Relaxed structures: Fm-3m ScSe(100) on Pm-3m NdHg(100)

1 cell of ScSe(100) on 1 of NdHg(100), with [01-1] along [010]; the film is strained by −1.5% and −1.5% in the plane and +0.6% along its normal. The learned potential PET-MAD placed the film on the substrate, for up to three pairs of terminations. DFT then relaxed up to 6 Å on each side of the interface, with the rest of the substrate held and the rest of the film rigid, and the same atoms of each slab alone.

The interface (4 Hg, 4 Nd, 5 Sc and 5 Se atoms), relaxed in r2SCAN+rVV10:
18
Lattice="3.8 0 0 0 3.8 0 0 0 40.96" pbc="T T F"
Hg 1.908 1.891 6.598
Nd 0.006 3.793 8.438
Hg 1.909 1.903 10.429
Nd 0 0 12.456
Hg 1.9 1.9 14.355
Nd 3.797 3.798 16.271
Hg 1.894 1.895 18.223
Nd 3.792 3.792 20.113
Se 3.787 3.788 22.994
Sc 1.887 1.888 23.133
Sc 3.786 3.787 25.677
Se 1.886 1.887 25.771
Sc 1.886 1.888 28.462
Se 3.786 3.788 28.462
Se 1.883 1.878 31.115
Sc 3.785 3.777 31.284
Sc 1.883 1.878 33.689
Se 3.783 3.777 34.081

The slab of Pm-3m NdHg(100) alone (4 Hg and 4 Nd atoms), relaxed in r2SCAN+rVV10:
8
Lattice="3.8 0 0 0 3.8 0 0 0 26.88" pbc="T T F"
Hg 1.908 1.891 6.601
Nd 0.006 3.793 8.443
Hg 1.909 1.903 10.433
Nd 0 0 12.46
Hg 1.9 1.9 14.36
Nd 3.798 0.001 16.234
Hg 1.896 1.902 18.375
Nd 3.796 0.002 19.962

The strained slab of Fm-3m ScSe(100) alone (5 Sc and 5 Se atoms), relaxed in r2SCAN+rVV10:
10
Lattice="3.8 0 0 0 3.8 0 0 0 25.6" pbc="T T F"
Se 3.783 3.778 7.116
Sc 1.882 1.878 7.604
Sc 3.783 3.778 9.938
Se 1.883 1.878 10.16
Sc 1.884 1.882 12.803
Se 3.784 3.782 12.803
Se 1.881 1.872 15.456
Sc 3.783 3.771 15.626
Sc 1.881 1.872 18.03
Se 3.781 3.772 18.422

The interface (4 Hg, 4 Nd, 5 Sc and 5 Se atoms), relaxed in r2SCAN+rVV10:
18
Lattice="3.8 0 0 0 3.8 0 0 0 40.96" pbc="T T F"
Nd 0.006 3.793 6.666
Hg 1.907 1.896 8.48
Nd 0 3.798 10.601
Hg 1.9 1.9 12.572
Nd 0 0 14.472
Hg 1.912 1.9 16.412
Nd 0.018 0.018 18.384
Hg 1.888 2.011 20.089
Sc 0.123 3.55 22.213
Se 2.03 1.639 23.067
Se 0.132 3.56 25.666
Sc 2.032 1.66 25.815
Se 2.033 1.661 28.468
Sc 0.132 3.562 28.468
Se 0.13 3.551 31.121
Sc 2.031 1.65 31.291
Sc 0.13 3.551 33.695
Se 2.03 1.651 34.087

The slab of Pm-3m NdHg(100) alone (4 Hg and 4 Nd atoms), relaxed in r2SCAN+rVV10:
8
Lattice="3.8 0 0 0 3.8 0 0 0 26.88" pbc="T T F"
Nd 0.006 3.793 6.595
Hg 1.907 1.896 8.409
Nd 0 3.798 10.53
Hg 1.9 1.9 12.501
Nd 0 0 14.402
Hg 1.901 1.901 16.34
Nd 0.001 3.799 18.289
Hg 1.901 1.899 20.058
